Relaxed structures from a DFT study of interstitial W inside the layer in free-standing monolayer 2H-WS2

They can include metastable forms and reference structures, such as a clean host or a free molecule. Learned potentials proposed many of the starting structures, and made any amorphous part.

A slab (S72W37, charge +2, net moment 2 μB), relaxed in r2SCAN+rVV10:
109
Lattice="19.0199 0 0 -9.5099 16.4717 0 0 0 19" pbc="T T F"
S -0.003 2.2 7.74
S -7.607 15.369 7.742
S 7.638 15.391 7.76
S 6.35 1.839 7.933
S 9.511 1.835 7.933
S 12.666 1.84 7.933
S 4.768 4.579 7.933
S 7.928 4.577 7.935
S 11.09 4.579 7.934
S 14.251 4.585 7.935
S -1.619 4.654 7.94
S 1.613 4.654 7.935
S -3.175 7.344 7.931
S 0.003 7.35 7.931
S 3.179 7.34 7.934
S 6.345 7.318 7.934
S 9.511 7.313 7.934
S 12.676 7.317 7.933
S -4.737 10.049 7.931
S 7.927 10.048 7.933
S 11.098 10.047 7.935
S -1.577 10.07 7.932
S 1.587 10.073 7.932
S 4.749 10.054 7.932
S -6.289 12.742 7.94
S -3.143 12.798 7.931
S 0.007 12.808 7.932
S 3.156 12.802 7.93
S 6.308 12.759 7.944
S -4.673 15.54 7.934
S -1.563 15.553 7.934
S 1.573 15.556 7.932
S 4.694 15.553 7.943
S 3.17 1.83 7.967
S 15.837 1.851 7.955
S 9.522 12.787 7.954
W 0.025 0.015 8.355
W 6.375 0.005 9.5
W 9.514 0.005 9.5
W 12.649 0.008 9.5
W 7.931 2.748 9.5
W -1.598 2.829 9.5
W 1.575 2.838 9.5
W 4.768 2.752 9.5
W 11.089 2.752 9.501
W 14.247 2.755 9.501
W -3.194 5.529 9.501
W 0.001 5.535 9.5
W 3.193 5.518 9.5
W 6.346 5.493 9.501
W 9.509 5.489 9.501
W 12.671 5.494 9.501
W 4.762 8.235 9.501
W 7.928 8.225 9.501
W 11.094 8.225 9.501
W 14.262 8.233 9.501
W -1.584 8.25 9.5
W 1.59 8.253 9.5
W -6.317 10.94 9.5
W 6.332 10.949 9.5
W -3.157 10.973 9.5
W 0.005 10.983 9.5
W 3.168 10.978 9.5
W 9.511 10.959 9.5
W -7.862 13.672 9.5
W -4.715 13.704 9.5
W -1.567 13.721 9.5
W 1.582 13.725 9.5
W 4.725 13.708 9.5
W 7.892 13.688 9.5
W -6.264 16.416 9.5
W 6.29 16.458 9.5
W 0.025 0.015 10.643
S 3.17 1.83 11.033
S 15.837 1.851 11.045
S 9.522 12.787 11.046
S 6.35 1.838 11.068
S 9.511 1.835 11.067
S 12.666 1.839 11.068
S 4.768 4.579 11.068
S 7.928 4.576 11.066
S 11.09 4.579 11.067
S 14.251 4.585 11.066
S -1.619 4.654 11.061
S 1.613 4.654 11.066
S -3.175 7.344 11.07
S 0.003 7.35 11.07
S 3.179 7.34 11.067
S 6.345 7.318 11.068
S 9.511 7.313 11.067
S 12.676 7.317 11.068
S -4.737 10.049 11.07
S 7.927 10.048 11.068
S 11.098 10.047 11.066
S -1.577 10.07 11.069
S 1.587 10.073 11.069
S 4.749 10.054 11.069
S -6.289 12.742 11.06
S -3.143 12.798 11.07
S 0.007 12.808 11.069
S 3.156 12.802 11.071
S 6.308 12.759 11.057
S -4.673 15.54 11.066
S -1.564 15.553 11.067
S 1.573 15.556 11.068
S 4.694 15.553 11.058
S 7.639 15.391 11.24
S -0.003 2.2 11.26
S -7.607 15.369 11.258

A slab (S72W37, charge +2), relaxed in r2SCAN+rVV10:
109
Lattice="19.0199 0 0 -9.5099 16.4717 0 0 0 19" pbc="T T F"
S -0.003 2.198 7.788
S -7.605 15.369 7.789
S 7.603 15.371 7.789
S 6.354 1.838 7.933
S 9.508 1.835 7.933
S 12.662 1.838 7.933
S 4.769 4.583 7.933
S 7.929 4.577 7.933
S 11.087 4.577 7.934
S 14.247 4.583 7.934
S -1.623 4.664 7.941
S 1.618 4.663 7.941
S -3.181 7.343 7.931
S 3.176 7.343 7.93
S 6.344 7.316 7.932
S 9.508 7.313 7.934
S 12.672 7.316 7.933
S -0.003 7.353 7.929
S -4.74 10.045 7.932
S 4.736 10.045 7.93
S 7.923 10.047 7.934
S 11.093 10.046 7.934
S -1.582 10.067 7.933
S 1.577 10.067 7.932
S -6.281 12.734 7.943
S 6.277 12.734 7.941
S -3.142 12.792 7.93
S -0.002 12.803 7.933
S 3.137 12.792 7.929
S -4.659 15.54 7.942
S -1.562 15.55 7.931
S 4.656 15.54 7.941
S 1.558 15.55 7.931
S 3.182 1.836 7.961
S 15.834 1.836 7.961
S 9.508 12.794 7.962
W -9.51 16.47 8.372
W 6.389 0.004 9.501
W 9.508 0.004 9.501
W 12.628 0.004 9.5
W -1.593 2.838 9.5
W 1.59 2.838 9.5
W 4.77 2.753 9.5
W 7.931 2.751 9.5
W 11.085 2.751 9.5
W 14.246 2.753 9.5
W -0.002 5.547 9.5
W 3.197 5.529 9.5
W 6.348 5.492 9.5
W 9.508 5.489 9.5
W 12.668 5.492 9.501
W 15.818 5.529 9.501
W -1.589 8.248 9.501
W 1.584 8.249 9.501
W 4.758 8.231 9.5
W 7.925 8.225 9.5
W 11.091 8.225 9.501
W 14.258 8.231 9.501
W 6.317 10.934 9.5
W 12.698 10.933 9.502
W -3.16 10.97 9.502
W -0.002 10.979 9.502
W 3.155 10.97 9.501
W 9.508 10.961 9.501
W -7.847 13.672 9.501
W -4.706 13.695 9.502
W -1.573 13.719 9.502
W 1.569 13.719 9.501
W 4.702 13.696 9.5
W 7.844 13.671 9.5
W -6.255 16.427 9.501
W 6.251 16.428 9.5
W -9.51 16.47 10.627
S 3.182 1.836 11.039
S 15.834 1.836 11.039
S 9.508 12.794 11.039
S 6.354 1.839 11.067
S 9.508 1.836 11.068
S 12.662 1.838 11.067
S 4.769 4.583 11.067
S 7.929 4.578 11.067
S 11.087 4.577 11.067
S 14.247 4.582 11.067
S -1.623 4.663 11.059
S 1.619 4.663 11.059
S -3.18 7.342 11.071
S 3.176 7.342 11.07
S 6.344 7.316 11.068
S 9.508 7.313 11.067
S 12.672 7.315 11.069
S -0.002 7.352 11.073
S -4.741 10.045 11.072
S 4.736 10.045 11.07
S 7.923 10.046 11.067
S 11.092 10.046 11.068
S -1.582 10.066 11.071
S 1.578 10.067 11.07
S -6.281 12.734 11.06
S 6.277 12.734 11.059
S -3.142 12.792 11.074
S -0.002 12.803 11.071
S 3.138 12.792 11.073
S -4.66 15.541 11.06
S 4.656 15.541 11.059
S -1.562 15.55 11.071
S 1.558 15.551 11.071
S -0.002 2.198 11.212
S -7.605 15.37 11.212
S 7.603 15.371 11.211

A slab (S72W37), relaxed in r2SCAN+rVV10:
109
Lattice="19.0199 0 0 -9.5099 16.4717 0 0 0 19" pbc="T T F"
S -0.002 2.181 7.714
S -7.621 15.378 7.713
S 7.623 15.381 7.716
S 6.346 1.833 7.934
S 9.51 1.832 7.934
S 12.672 1.833 7.935
S -1.609 4.632 7.942
S 1.608 4.631 7.942
S 4.761 4.578 7.935
S 7.927 4.576 7.934
S 11.092 4.576 7.934
S 14.258 4.579 7.935
S -3.174 7.336 7.931
S 0 7.342 7.93
S 3.173 7.336 7.932
S 6.342 7.318 7.935
S 9.51 7.317 7.935
S 12.677 7.318 7.934
S -4.743 10.054 7.931
S -1.581 10.067 7.931
S 1.581 10.067 7.931
S 4.743 10.054 7.932
S 7.925 10.057 7.935
S 11.095 10.057 7.935
S -6.302 12.761 7.942
S -3.151 12.799 7.929
S 0 12.806 7.931
S 3.151 12.799 7.93
S 6.303 12.762 7.942
S -4.694 15.547 7.941
S 4.695 15.548 7.942
S -1.569 15.55 7.931
S 1.57 15.551 7.931
S 3.173 1.831 7.962
S 15.844 1.832 7.961
S 9.51 12.804 7.962
W 0.003 0.001 8.37
W 9.51 -0.001 9.498
W 12.648 -0.002 9.499
W 4.763 2.749 9.499
W 7.928 2.747 9.498
W 11.091 2.748 9.498
W 14.255 2.75 9.499
W -1.582 2.802 9.5
W 1.579 2.802 9.5
W -3.186 5.518 9.499
W 0 5.529 9.499
W 3.185 5.518 9.499
W 6.344 5.491 9.498
W 9.51 5.489 9.498
W 12.675 5.491 9.498
W -4.755 8.235 9.498
W -1.585 8.246 9.498
W 1.585 8.246 9.498
W 4.755 8.235 9.498
W 7.926 8.23 9.498
W 11.094 8.23 9.498
W -6.323 10.952 9.498
W -3.16 10.975 9.497
W 0 10.98 9.497
W 3.16 10.975 9.498
W 6.324 10.953 9.499
W 9.51 10.969 9.499
W -7.873 13.699 9.5
W -4.72 13.705 9.498
W -1.575 13.719 9.497
W 1.576 13.72 9.498
W 4.721 13.706 9.499
W 7.874 13.7 9.501
W -6.293 16.436 9.499
W 6.293 16.439 9.5
W -3.138 16.47 9.498
W 0.004 0 10.631
S 3.174 1.831 11.038
S 15.844 1.833 11.039
S 9.51 12.803 11.039
S 6.347 1.833 11.062
S 9.509 1.832 11.061
S 12.672 1.833 11.063
S -1.609 4.633 11.057
S 1.608 4.633 11.057
S 4.762 4.578 11.063
S 7.927 4.576 11.062
S 11.092 4.576 11.062
S 14.257 4.579 11.063
S -3.174 7.337 11.065
S 0 7.343 11.067
S 3.173 7.337 11.065
S 6.342 7.318 11.062
S 9.51 7.316 11.062
S 12.677 7.318 11.062
S -4.742 10.054 11.064
S -1.581 10.068 11.064
S 1.581 10.068 11.064
S 4.742 10.054 11.065
S 7.925 10.056 11.063
S 11.096 10.056 11.063
S -6.301 12.76 11.056
S -3.15 12.799 11.066
S 0 12.805 11.064
S 3.15 12.799 11.067
S 6.302 12.761 11.058
S -4.693 15.547 11.056
S -1.569 15.55 11.064
S 4.694 15.548 11.057
S 1.569 15.55 11.065
S -0.002 2.182 11.287
S -7.619 15.377 11.287
S 7.623 15.382 11.286

A slab (S72W37, charge +1, net moment 1 μB), relaxed in r2SCAN+rVV10:
109
Lattice="19.0199 0 0 -9.5099 16.4717 0 0 0 19" pbc="T T F"
S 0 2.19 7.757
S -7.614 15.376 7.756
S 7.609 15.373 7.751
S 6.352 1.837 7.935
S 9.51 1.835 7.935
S 12.669 1.836 7.935
S 1.615 4.648 7.942
S 4.767 4.582 7.936
S 7.929 4.577 7.935
S 11.091 4.577 7.935
S 14.253 4.581 7.935
S -1.615 4.651 7.941
S -3.176 7.34 7.931
S 0.001 7.348 7.929
S 3.176 7.34 7.931
S 6.344 7.317 7.935
S 9.51 7.315 7.935
S 12.676 7.317 7.934
S -4.74 10.049 7.93
S 4.741 10.05 7.931
S -1.58 10.068 7.93
S 1.581 10.068 7.931
S 7.925 10.052 7.934
S 11.094 10.051 7.934
S -6.289 12.747 7.939
S 6.29 12.747 7.941
S -3.145 12.797 7.928
S 0 12.805 7.93
S 3.146 12.796 7.929
S -4.677 15.546 7.941
S 4.676 15.544 7.941
S -1.564 15.552 7.93
S 1.565 15.551 7.931
S 3.182 1.837 7.961
S 15.841 1.835 7.963
S 9.51 12.8 7.961
W 9.506 16.469 8.371
W 6.382 0.001 9.499
W 9.51 0.002 9.499
W 12.639 0.001 9.5
W 7.931 2.75 9.5
W 11.09 2.75 9.5
W -1.587 2.825 9.501
W 1.59 2.821 9.501
W 4.769 2.753 9.501
W 14.252 2.752 9.501
W 0 5.539 9.5
W 3.192 5.525 9.501
W 6.348 5.492 9.501
W 9.51 5.49 9.501
W 12.673 5.492 9.5
W 15.827 5.525 9.5
W -1.586 8.248 9.498
W 1.586 8.248 9.499
W 4.757 8.234 9.5
W 7.927 8.228 9.5
W 11.093 8.228 9.5
W 14.262 8.234 9.499
W 6.321 10.944 9.5
W 12.699 10.943 9.498
W -3.159 10.973 9.498
W 0 10.98 9.498
W 3.159 10.973 9.499
W 9.51 10.965 9.499
W -7.856 13.684 9.499
W -4.713 13.701 9.498
W -1.573 13.72 9.498
W 1.573 13.72 9.499
W 4.712 13.701 9.5
W 7.857 13.685 9.5
W -6.272 16.437 9.5
W 6.272 16.432 9.501
W 9.507 16.469 10.627
S 3.182 1.836 11.04
S 15.841 1.835 11.039
S 9.511 12.8 11.038
S 6.353 1.836 11.066
S 9.51 1.834 11.065
S 12.669 1.836 11.066
S 1.615 4.649 11.059
S 4.767 4.582 11.066
S 7.93 4.577 11.066
S 11.091 4.577 11.066
S 14.253 4.582 11.066
S -1.615 4.651 11.06
S -3.176 7.341 11.067
S 0 7.349 11.069
S 3.176 7.341 11.068
S 6.344 7.318 11.066
S 9.51 7.315 11.065
S 12.676 7.318 11.065
S -4.74 10.05 11.066
S -1.58 10.068 11.066
S 1.58 10.068 11.066
S 4.74 10.05 11.068
S 7.925 10.052 11.065
S 11.095 10.052 11.064
S -6.289 12.746 11.058
S 6.289 12.747 11.059
S -3.145 12.796 11.068
S 0 12.805 11.066
S 3.145 12.796 11.069
S -4.676 15.544 11.057
S 4.675 15.544 11.059
S -1.565 15.55 11.067
S 1.564 15.55 11.068
S 0 2.189 11.243
S -7.614 15.375 11.243
S 7.61 15.373 11.249

A slab (S72W37, charge +1, net moment 1 μB), relaxed in HSE06:
109
Lattice="18.9535 0 0 -9.4768 16.4142 0 0 0 19" pbc="T T F"
S 0 2.193 7.759
S -7.579 15.315 7.757
S 7.578 15.315 7.757
S 6.33 1.829 7.942
S 9.476 1.827 7.943
S 12.622 1.83 7.942
S -1.61 4.635 7.947
S 1.608 4.635 7.947
S 4.75 4.567 7.942
S 7.901 4.561 7.943
S 11.051 4.561 7.943
S 14.202 4.567 7.942
S -3.165 7.316 7.94
S -0.001 7.325 7.938
S 3.164 7.316 7.94
S 6.321 7.292 7.943
S 9.476 7.289 7.943
S 12.631 7.292 7.943
S -4.724 10.015 7.94
S -1.575 10.034 7.941
S 1.574 10.034 7.941
S 4.723 10.015 7.94
S 7.896 10.016 7.943
S 11.056 10.016 7.943
S -6.268 12.702 7.948
S 6.266 12.702 7.948
S -3.134 12.752 7.938
S -0.001 12.761 7.942
S 3.133 12.751 7.938
S -4.66 15.489 7.948
S -1.559 15.496 7.94
S 1.558 15.496 7.94
S 4.659 15.49 7.948
S 3.17 1.83 7.966
S 15.782 1.83 7.966
S 9.476 12.752 7.968
W -0.001 0 8.377
W 6.358 0.001 9.503
W 9.476 0.001 9.504
W 12.594 0.001 9.503
W 4.751 2.743 9.502
W 7.902 2.74 9.504
W 11.05 2.74 9.504
W 14.201 2.743 9.502
W -1.583 2.814 9.5
W 1.582 2.813 9.5
W -0.001 5.52 9.502
W 3.18 5.506 9.502
W 6.325 5.473 9.503
W 9.476 5.47 9.504
W 12.628 5.473 9.504
W 15.772 5.506 9.502
W -1.581 8.22 9.504
W 1.58 8.22 9.504
W 4.74 8.205 9.504
W 7.898 8.199 9.504
W 11.054 8.199 9.504
W 14.213 8.205 9.504
W -3.148 10.935 9.505
W -0.001 10.942 9.505
W 3.147 10.935 9.505
W 6.299 10.906 9.503
W 9.476 10.926 9.503
W 12.654 10.906 9.504
W -7.832 13.637 9.501
W 7.83 13.638 9.501
W -4.697 13.653 9.503
W -1.568 13.672 9.505
W 1.567 13.672 9.505
W 4.695 13.653 9.503
W -6.253 16.377 9.5
W 6.252 16.377 9.5
W 0 0 10.619
S 3.168 1.829 11.034
S 15.784 1.83 11.034
S 9.476 12.754 11.035
S 6.328 1.83 11.064
S 9.476 1.828 11.064
S 12.624 1.83 11.064
S -1.609 4.633 11.056
S 1.608 4.633 11.055
S 4.749 4.566 11.063
S 7.9 4.561 11.064
S 11.052 4.561 11.065
S 14.204 4.565 11.063
S -3.165 7.314 11.068
S -0.001 7.323 11.069
S 3.164 7.314 11.068
S 6.321 7.292 11.064
S 9.476 7.289 11.065
S 12.631 7.292 11.065
S -4.725 10.015 11.068
S -1.576 10.033 11.068
S 1.574 10.033 11.068
S 4.724 10.015 11.068
S 7.897 10.017 11.065
S 11.056 10.017 11.065
S -6.269 12.704 11.057
S 6.268 12.704 11.057
S -3.136 12.752 11.07
S -0.001 12.761 11.068
S 3.134 12.752 11.07
S -4.662 15.491 11.056
S -1.56 15.497 11.068
S 1.559 15.497 11.068
S 4.661 15.491 11.056
S -0.001 2.192 11.239
S -7.58 15.316 11.242
S 7.579 15.317 11.243

A slab (S72W37), relaxed in HSE06:
109
Lattice="18.9535 0 0 -9.4768 16.4142 0 0 0 19" pbc="T T F"
S -0.001 2.182 7.716
S -7.586 15.321 7.717
S 7.591 15.324 7.719
S 6.326 1.827 7.94
S 9.477 1.826 7.941
S 12.628 1.827 7.94
S -1.603 4.616 7.946
S 1.603 4.615 7.947
S 4.746 4.564 7.94
S 7.9 4.561 7.941
S 11.054 4.561 7.94
S 14.208 4.565 7.939
S -3.162 7.312 7.937
S 0.001 7.318 7.936
S 3.163 7.311 7.938
S 6.32 7.294 7.942
S 9.477 7.292 7.941
S 12.634 7.294 7.941
S -4.725 10.02 7.939
S -1.574 10.034 7.939
S 1.577 10.034 7.939
S 4.728 10.021 7.94
S 7.898 10.022 7.942
S 11.057 10.022 7.942
S -6.28 12.718 7.949
S 6.283 12.719 7.95
S -3.139 12.755 7.936
S 0.001 12.762 7.939
S 3.141 12.755 7.937
S -4.677 15.494 7.947
S -1.563 15.496 7.938
S 1.565 15.496 7.938
S 4.68 15.494 7.949
S 3.164 1.826 7.966
S 15.788 1.827 7.965
S 9.477 12.759 7.968
W 0.004 0.001 8.379
W 6.35 -0.001 9.5
W 9.478 0 9.5
W 12.605 0 9.5
W 4.748 2.74 9.499
W 7.901 2.738 9.5
W 11.053 2.739 9.499
W 14.206 2.741 9.499
W -1.577 2.792 9.499
W 1.575 2.791 9.499
W -3.174 5.499 9.499
W 0 5.51 9.499
W 3.174 5.498 9.5
W 6.323 5.472 9.5
W 9.477 5.471 9.5
W 12.631 5.473 9.499
W -4.738 8.207 9.5
W -1.578 8.218 9.5
W 1.58 8.218 9.5
W 4.739 8.207 9.501
W 7.899 8.202 9.501
W 11.056 8.202 9.501
W -6.301 10.915 9.501
W -3.148 10.937 9.501
W 0.001 10.943 9.501
W 3.15 10.938 9.502
W 6.303 10.916 9.502
W 9.478 10.931 9.502
W -7.847 13.653 9.501
W -4.704 13.659 9.501
W -1.569 13.672 9.501
W 1.571 13.673 9.501
W 4.706 13.659 9.502
W 7.849 13.654 9.502
W -6.27 16.382 9.5
W 6.273 16.385 9.5
W 0.004 0.001 10.628
S 3.164 1.826 11.032
S 15.788 1.829 11.033
S 9.478 12.759 11.036
S 6.326 1.828 11.059
S 9.477 1.826 11.059
S 12.628 1.828 11.059
S -1.603 4.616 11.051
S 1.602 4.615 11.052
S 4.746 4.563 11.059
S 7.9 4.56 11.059
S 11.054 4.561 11.059
S 14.208 4.564 11.058
S -3.162 7.311 11.062
S 0.001 7.317 11.064
S 3.162 7.31 11.062
S 6.32 7.293 11.06
S 9.477 7.291 11.06
S 12.634 7.293 11.059
S -4.725 10.02 11.063
S -1.574 10.033 11.063
S 1.576 10.033 11.063
S 4.727 10.02 11.063
S 7.898 10.021 11.061
S 11.058 10.021 11.061
S -6.28 12.718 11.053
S 6.282 12.719 11.055
S -3.139 12.755 11.065
S 0.001 12.762 11.063
S 3.141 12.756 11.066
S -4.677 15.494 11.053
S -1.563 15.497 11.062
S 1.565 15.497 11.062
S 4.68 15.496 11.053
S -0.002 2.183 11.282
S -7.584 15.322 11.284
S 7.589 15.326 11.283

A slab (S72W37, charge +2, net moment 2 μB), relaxed in HSE06:
109
Lattice="18.9535 0 0 -9.4768 16.4142 0 0 0 19" pbc="T T F"
S -0.004 2.197 7.747
S -7.578 15.309 7.74
S 7.603 15.327 7.759
S 6.325 1.831 7.939
S 9.475 1.827 7.94
S 12.618 1.831 7.939
S -1.615 4.634 7.946
S 1.603 4.638 7.939
S 4.749 4.563 7.939
S 7.898 4.559 7.941
S 11.048 4.562 7.94
S 14.198 4.57 7.941
S -3.166 7.317 7.937
S 0 7.324 7.937
S 3.165 7.313 7.94
S 6.32 7.291 7.94
S 9.475 7.286 7.94
S 12.629 7.291 7.94
S -4.723 10.013 7.937
S -1.573 10.034 7.939
S 1.579 10.037 7.939
S 4.73 10.019 7.939
S 7.896 10.011 7.938
S 11.056 10.011 7.94
S -6.269 12.697 7.944
S 6.282 12.713 7.949
S -3.134 12.752 7.937
S 0.005 12.763 7.939
S 3.142 12.757 7.936
S -4.66 15.485 7.939
S -1.561 15.498 7.94
S 1.565 15.5 7.939
S 3.158 1.822 7.974
S 15.775 1.845 7.957
S 9.486 12.741 7.961
S 4.679 15.5 7.951
W 0.02 0.011 8.359
W 6.349 0.003 9.502
W 9.478 0.003 9.502
W 12.602 0.007 9.502
W 4.749 2.742 9.501
W 7.9 2.737 9.502
W 11.047 2.741 9.502
W 14.194 2.745 9.501
W -1.602 2.811 9.5
W 1.568 2.83 9.501
W 0 5.516 9.501
W 3.178 5.497 9.502
W 6.321 5.472 9.502
W 9.473 5.469 9.502
W 12.624 5.474 9.502
W 15.769 5.509 9.502
W -1.582 8.22 9.502
W 1.581 8.223 9.502
W 4.742 8.206 9.502
W 7.898 8.196 9.502
W 11.053 8.195 9.502
W 14.211 8.204 9.502
W -3.149 10.934 9.502
W 0.002 10.944 9.503
W 3.154 10.94 9.502
W 6.308 10.91 9.502
W 9.474 10.919 9.501
W 12.655 10.902 9.502
W -7.834 13.622 9.5
W 7.858 13.642 9.501
W -4.701 13.656 9.501
W -1.566 13.672 9.502
W 1.574 13.676 9.502
W 4.707 13.659 9.502
W -6.246 16.355 9.5
W 6.275 16.403 9.501
W 0.021 0.011 10.64
S 3.157 1.822 11.028
S 15.776 1.845 11.044
S 9.486 12.742 11.041
S 6.325 1.831 11.065
S 9.474 1.827 11.064
S 12.619 1.832 11.065
S -1.615 4.633 11.056
S 1.603 4.637 11.064
S 4.748 4.562 11.065
S 7.898 4.559 11.063
S 11.048 4.561 11.065
S 14.199 4.569 11.063
S -3.166 7.317 11.068
S 0 7.323 11.067
S 3.165 7.313 11.064
S 6.32 7.291 11.064
S 9.475 7.287 11.064
S 12.629 7.291 11.065
S -4.723 10.013 11.067
S -1.574 10.034 11.066
S 1.579 10.037 11.066
S 4.73 10.019 11.065
S 7.897 10.012 11.066
S 11.056 10.011 11.063
S -6.269 12.697 11.057
S 6.283 12.714 11.055
S -3.135 12.753 11.067
S 0.004 12.763 11.066
S 3.143 12.757 11.068
S -4.661 15.485 11.063
S -1.561 15.499 11.064
S 1.565 15.501 11.066
S 4.68 15.5 11.052
S 7.604 15.329 11.242
S -0.005 2.196 11.253
S -7.577 15.308 11.26

A slab (S72W37, charge -1, net moment 1 μB), relaxed in r2SCAN+rVV10:
109
Lattice="19.0199 0 0 -9.5099 16.4717 0 0 0 19" pbc="T T F"
S -7.631 15.403 7.749
S 7.568 15.352 7.684
S 0.013 2.149 7.757
S 6.352 1.834 7.937
S 9.511 1.831 7.938
S 12.672 1.831 7.937
S -1.605 4.631 7.936
S 1.61 4.631 7.94
S 4.764 4.582 7.938
S 7.93 4.578 7.938
S 11.095 4.577 7.938
S 14.261 4.574 7.94
S -3.173 7.334 7.934
S -0.002 7.339 7.934
S 3.171 7.336 7.934
S 6.342 7.321 7.938
S 9.511 7.32 7.938
S 12.678 7.32 7.938
S -4.744 10.055 7.934
S -1.584 10.065 7.934
S 1.575 10.064 7.934
S 4.735 10.05 7.934
S 7.922 10.06 7.937
S 11.092 10.063 7.939
S -6.299 12.764 7.936
S -3.153 12.799 7.933
S -0.005 12.802 7.934
S 3.14 12.794 7.931
S 6.288 12.751 7.942
S -4.691 15.55 7.94
S -1.57 15.549 7.933
S 1.562 15.546 7.934
S 4.677 15.541 7.943
S 3.185 1.838 7.957
S 15.85 1.823 7.962
S 9.504 12.817 7.963
W 9.452 16.429 8.35
W 7.932 2.749 9.501
W 11.093 2.747 9.501
W 14.258 2.741 9.501
W -1.586 2.821 9.501
W 1.606 2.813 9.5
W 4.769 2.752 9.501
W -3.179 5.517 9.501
W -0.001 5.524 9.501
W 3.184 5.521 9.501
W 6.346 5.494 9.501
W 9.512 5.491 9.501
W 12.678 5.491 9.501
W -4.755 8.235 9.501
W -1.586 8.245 9.501
W 1.582 8.244 9.501
W 4.751 8.234 9.501
W 7.925 8.233 9.501
W 11.095 8.234 9.5
W 6.315 10.947 9.501
W -6.321 10.959 9.5
W -3.161 10.974 9.501
W -0.005 10.977 9.501
W 3.152 10.971 9.501
W 9.504 10.979 9.5
W -7.856 13.69 9.5
W -4.724 13.707 9.5
W -1.577 13.718 9.501
W 1.568 13.715 9.501
W 4.708 13.698 9.501
W 7.849 13.699 9.5
W 6.279 16.422 9.5
W -6.27 16.454 9.5
W -3.134 16.468 9.501
W -0.003 16.469 9.501
W 3.127 16.466 9.501
W 9.452 16.428 10.648
S 3.185 1.838 11.043
S 15.85 1.823 11.039
S 9.504 12.817 11.038
S 6.352 1.834 11.064
S 9.511 1.831 11.064
S 12.672 1.831 11.065
S -1.605 4.631 11.065
S 1.61 4.631 11.061
S 4.765 4.582 11.064
S 7.93 4.578 11.064
S 11.095 4.577 11.063
S 14.261 4.574 11.062
S -3.174 7.334 11.067
S -0.002 7.339 11.068
S 3.171 7.335 11.068
S 6.342 7.321 11.064
S 9.511 7.32 11.063
S 12.678 7.32 11.063
S -4.744 10.055 11.067
S -1.584 10.065 11.068
S 1.575 10.064 11.068
S 4.735 10.051 11.068
S 7.923 10.06 11.064
S 11.092 10.064 11.061
S -6.299 12.764 11.065
S -3.153 12.799 11.068
S -0.005 12.802 11.068
S 3.141 12.794 11.071
S 6.288 12.751 11.059
S -4.691 15.55 11.06
S -1.57 15.549 11.068
S 1.562 15.546 11.068
S 4.677 15.542 11.058
S 0.012 2.148 11.243
S -7.632 15.404 11.251
S 7.568 15.353 11.316

A slab (S72W37, charge -1, net moment 1 μB), relaxed in HSE06:
109
Lattice="18.9535 0 0 -9.4768 16.4142 0 0 0 19" pbc="T T F"
S -7.593 15.343 7.746
S 7.54 15.299 7.687
S 0.013 2.153 7.756
S 6.33 1.829 7.941
S 9.479 1.826 7.941
S 12.63 1.826 7.94
S -1.597 4.615 7.941
S 1.606 4.614 7.945
S 4.749 4.567 7.941
S 7.903 4.563 7.941
S 11.057 4.562 7.941
S 14.212 4.56 7.943
S -3.16 7.31 7.938
S 0 7.314 7.936
S 3.161 7.311 7.937
S 6.321 7.296 7.941
S 9.479 7.296 7.941
S 12.635 7.295 7.941
S -4.725 10.021 7.938
S -1.576 10.032 7.937
S 1.572 10.03 7.937
S 4.721 10.018 7.937
S 7.897 10.026 7.94
S 11.056 10.029 7.942
S -6.277 12.722 7.941
S 6.27 12.711 7.947
S -3.14 12.756 7.936
S -0.003 12.759 7.937
S 3.132 12.751 7.934
S -4.675 15.497 7.946
S -1.564 15.496 7.937
S 1.559 15.494 7.937
S 4.666 15.49 7.948
S 3.173 1.831 7.962
S 15.796 1.819 7.967
S 9.474 12.774 7.968
W 9.425 16.373 8.356
W 4.753 2.743 9.5
W 7.905 2.74 9.5
W 11.055 2.739 9.499
W 14.209 2.734 9.5
W -1.578 2.808 9.5
W 1.598 2.8 9.5
W -3.167 5.498 9.499
W 0.001 5.506 9.5
W 3.174 5.502 9.5
W 6.326 5.476 9.5
W 9.48 5.473 9.499
W 12.635 5.474 9.499
W -4.737 8.208 9.499
W -1.579 8.218 9.499
W 1.579 8.217 9.499
W 4.736 8.206 9.499
W 7.899 8.206 9.499
W 11.057 8.206 9.499
W -6.298 10.922 9.499
W -3.148 10.937 9.499
W -0.002 10.941 9.499
W 3.144 10.935 9.499
W 6.295 10.912 9.499
W 9.473 10.941 9.499
W -7.829 13.647 9.5
W -4.705 13.66 9.499
W -1.57 13.672 9.499
W 1.565 13.669 9.499
W 4.694 13.653 9.5
W 7.826 13.655 9.5
W -6.253 16.396 9.5
W -3.123 16.412 9.5
W -0.001 16.413 9.499
W 3.119 16.411 9.499
W 6.262 16.368 9.5
W 9.425 16.373 10.646
S 3.174 1.831 11.038
S 15.796 1.819 11.033
S 9.474 12.774 11.032
S 6.331 1.829 11.059
S 9.479 1.826 11.057
S 12.629 1.826 11.059
S -1.598 4.615 11.058
S 1.606 4.615 11.055
S 4.749 4.567 11.058
S 7.903 4.563 11.058
S 11.057 4.562 11.057
S 14.212 4.56 11.056
S -3.161 7.31 11.061
S 0 7.315 11.062
S 3.161 7.311 11.062
S 6.321 7.296 11.057
S 9.479 7.296 11.057
S 12.636 7.295 11.057
S -4.725 10.021 11.06
S -1.576 10.032 11.061
S 1.572 10.031 11.061
S 4.721 10.018 11.061
S 7.897 10.026 11.058
S 11.056 10.029 11.056
S -6.276 12.722 11.058
S 6.269 12.71 11.052
S -3.14 12.756 11.062
S -0.003 12.759 11.061
S 3.132 12.751 11.065
S -4.675 15.497 11.054
S -1.563 15.496 11.062
S 1.559 15.494 11.062
S 4.665 15.49 11.051
S 0.012 2.154 11.245
S -7.592 15.343 11.254
S 7.54 15.299 11.313
